Relaxed structures: C2/c BiO2(100) on Pbcn MgNb2O6(100)

1 cell of BiO2(100) on 1 of MgNb2O6(100), with [010] along [001]; the film is strained by +2.2% and −2.9% in the plane and +0.6% along its normal. The learned potential PET-MAD placed the film on the substrate, for up to three pairs of terminations. DFT then relaxed up to 6 Å on each side of the interface, with the rest of the substrate held and the rest of the film rigid, and the same atoms of each slab alone.

The interface (16 Bi, 6 Mg, 12 Nb and 68 O atoms), relaxed in r2SCAN+rVV10:
102
Lattice="5.0143 0 0 0 5.6844 0 0 0 57.6" pbc="T T F"
Mg 3.998 4.141 6.91
O 3.194 2.431 7.249
O 0.667 3.428 7.427
O 0.052 0.307 7.468
O 2.66 5.32 7.527
Nb 3.706 1.192 8.417
Nb 1.221 4.658 8.591
O 2.055 0.807 9.653
O 4.57 4.962 9.732
O 4.615 2.15 9.869
O 2.126 3.562 9.908
Nb 1.233 1.805 11.1
Nb 3.752 3.886 11.11
O 2.867 2.243 12.014
O 0.36 3.442 12.014
O 0.442 0.645 12.238
O 2.949 5.04 12.238
Mg 3.761 0.938 13.359
Mg 1.254 4.747 13.359
O 2.065 0.645 14.48
O 4.572 5.04 14.48
O 4.654 2.243 14.703
O 2.147 3.442 14.703
Nb 1.264 1.794 15.615
Nb 3.771 3.89 15.615
O 2.911 2.14 16.815
O 0.403 3.544 16.815
O 0.403 0.702 16.981
O 2.911 4.982 16.981
Nb 3.771 1.048 18.181
Nb 1.264 4.636 18.181
O 2.147 0.6 19.093
O 4.654 5.085 19.093
O 4.572 2.197 19.316
O 2.065 3.487 19.316
Mg 1.254 1.904 20.437
Mg 3.761 3.78 20.437
O 2.949 2.197 21.558
O 0.442 3.487 21.558
O 0.36 0.6 21.782
O 2.867 5.085 21.782
Nb 3.744 1.036 22.679
Nb 1.249 4.623 22.706
O 2.114 0.685 23.883
O 4.627 4.981 23.912
O 4.587 2.123 24.085
O 2.101 3.572 24.076
Nb 1.166 1.688 25.261
Nb 3.751 3.906 25.276
O 2.761 2.285 26.133
O 0.266 3.292 26.314
O 0.574 0.438 26.378
O 3.022 5.016 26.468
Mg 1.397 4.526 27.583
Bi 3.613 1.379 28.074
O 2.524 3.234 28.739
O 1.833 0.407 28.818
O 4.431 5.286 29.735
O 4.864 2.382 29.806
Bi 0.931 0.767 30.649
Bi 3.361 3.669 30.586
O 2.416 1.994 31.481
O 1.881 4.818 31.532
O 4.25 4.049 32.438
O 0.06 1.186 32.49
Bi 3.453 0.237 33.576
Bi 0.821 3.078 33.573
O 4.2 2.164 34.664
O 0.075 5.007 34.662
O 1.796 1.533 35.674
O 2.478 4.375 35.671
Bi 3.389 2.664 36.521
Bi 0.883 5.505 36.522
O 4.305 0.956 37.371
O 4.98 3.798 37.37
O 1.695 0.319 38.379
O 2.575 3.166 38.377
Bi 0.946 2.243 39.469
Bi 3.329 5.083 39.467
O 2.582 1.328 40.555
O 1.693 4.169 40.557
O 4.985 0.696 41.565
O 4.303 3.538 41.568
Bi 3.391 1.826 42.415
Bi 0.882 4.67 42.414
O 2.473 0.119 43.264
O 1.798 2.961 43.265
O 4.202 2.325 44.273
O 0.068 5.172 44.27
Bi 0.821 1.404 45.36
Bi 3.453 4.248 45.363
O 4.185 0.478 46.426
O 0.062 3.305 46.505
O 2.501 2.646 47.445
O 1.829 5.397 47.399
Bi 3.319 0.916 48.262
Bi 0.932 3.71 48.35
O 0.052 1.878 49.035
O 4.41 5 49.132
O 2.544 1.206 50.144
O 1.62 4.204 50.215
Bi 0.68 0.389 50.663

The strained slab of C2/c BiO2(100) alone (16 Bi and 32 O atoms), relaxed in r2SCAN+rVV10:
48
Lattice="5.0143 0 0 0 5.6844 0 0 0 35.84" pbc="T T F"
Bi 3.581 1.283 6.748
O 2.642 3.151 7.187
O 1.74 0.446 7.271
O 4.855 2.344 8.271
O 4.232 5.46 8.351
Bi 3.325 3.654 9.043
Bi 0.946 0.751 9.135
O 2.427 1.968 9.988
O 1.781 4.728 9.972
O 4.211 4.048 10.885
O 0.073 1.187 10.97
Bi 3.439 0.253 12.029
Bi 0.807 3.094 12.026
O 4.186 2.18 13.117
O 0.061 5.023 13.115
O 1.782 1.549 14.127
O 2.464 4.391 14.124
Bi 3.375 2.68 14.974
Bi 0.87 5.521 14.975
O 4.291 0.972 15.824
O 4.966 3.814 15.823
O 1.681 0.335 16.832
O 2.561 3.182 16.83
Bi 0.932 2.259 17.922
Bi 3.315 5.099 17.92
O 2.568 1.344 19.008
O 1.679 4.185 19.01
O 4.971 0.712 20.018
O 4.289 3.554 20.021
Bi 3.377 1.842 20.868
Bi 0.868 4.686 20.867
O 2.459 0.135 21.717
O 1.784 2.977 21.718
O 4.189 2.341 22.725
O 0.054 5.188 22.723
Bi 0.807 1.42 23.813
Bi 3.439 4.264 23.816
O 4.171 0.494 24.879
O 0.048 3.321 24.957
O 2.487 2.662 25.898
O 1.815 5.413 25.852
Bi 3.305 0.932 26.715
Bi 0.918 3.726 26.803
O 0.039 1.894 27.488
O 4.397 5.016 27.585
O 2.53 1.222 28.597
O 1.606 4.22 28.668
Bi 0.666 0.405 29.116
